Relaxed crystal structures

CuMnF4 (I4/mcm), relaxed in r2SCAN+U:
{"group": "I4/mcm", "cell": {"a": 5.174, "c": 10.093}, "sites": [["Mn", "4a", 0, 0, 0.25], ["Cu", "4d", 0, 0.5, 0], ["F", "16l", 0.1859, 0.6859, 0.1313]]}

CuMnF4 (I4/mcm), relaxed in HSE06:
{"group": "I4/mcm", "cell": {"a": 5.205, "c": 10.132}, "sites": [["Mn", "4a", 0, 0, 0.25], ["Cu", "4d", 0, 0.5, 0], ["F", "16l", 0.1857, 0.6857, 0.1308]]}

NiMnF4 (P2/c), relaxed in r2SCAN+U:
{"group": "P2/c", "cell": {"a": 4.745, "b": 5.734, "c": 5.255, "beta": 92.06}, "sites": [["Mn", "2e", 0, 0.8348, 0.25], ["Ni", "2f", 0.5, 0.3535, 0.25], ["F", "4g", 0.275, 0.3914, 0.5688], ["F", "4g", 0.2388, 0.1188, 0.0925]]}

MnAlF5 (Cmcm), relaxed in r2SCAN+U:
{"group": "Cmcm", "cell": {"a": 3.59, "b": 9.897, "c": 9.518}, "sites": [["Mn", "4a", 0, 0, 0], ["Al", "4c", 0, 0.2953, 0.25], ["F", "8f", 0, 0.1713, 0.1165], ["F", "8f", 0, 0.4279, 0.1154], ["F", "4c", 0, 0.8079, 0.25]]}

NiMnF4 (I4/mcm), relaxed in r2SCAN+U:
{"group": "I4/mcm", "cell": {"a": 5.152, "c": 10.164}, "sites": [["Mn", "4a", 0, 0, 0.25], ["Ni", "4d", 0, 0.5, 0], ["F", "16l", 0.2016, 0.7016, 0.1274]]}

CuMnF4 (P21/c), relaxed in r2SCAN+U:
{"group": "P2_1/c", "cell": {"a": 6.584, "b": 4.75, "c": 5.923, "beta": 127.29}, "sites": [["Cu", "2a", 0, 0, 0], ["Mn", "2b", 0.5, 0, 0], ["F", "4e", 0.1586, 0.2817, 0.2812], ["F", "4e", 0.6671, 0.3153, 0.3174]]}

CuMnF4 (C2/m), relaxed in r2SCAN+U:
{"group": "C2/m", "cell": {"a": 6.797, "b": 6.547, "c": 3.325, "beta": 94.93}, "sites": [["Cu", "2a", 0, 0, 0], ["Mn", "2d", 0, 0.5, 0.5], ["F", "4g", 0, 0.2952, 0], ["F", "4i", 0.1962, 0, 0.4443]]}

CuMnF4 (P-1), relaxed in r2SCAN+U:
{"group": "P-1", "cell": {"a": 4.785, "b": 5.84, "c": 5.251, "alpha": 85.72, "beta": 89.13, "gamma": 87.29}, "sites": [["Cu", "2i", 0.4974, 0.3475, 0.2446], ["Mn", "2i", 0.0016, 0.84, 0.2573], ["F", "2i", 0.2257, 0.109, 0.0756], ["F", "2i", 0.7624, 0.1292, 0.4109], ["F", "2i", 0.2726, 0.3685, 0.5452], ["F", "2i", 0.7211, 0.3905, 0.9301]]}
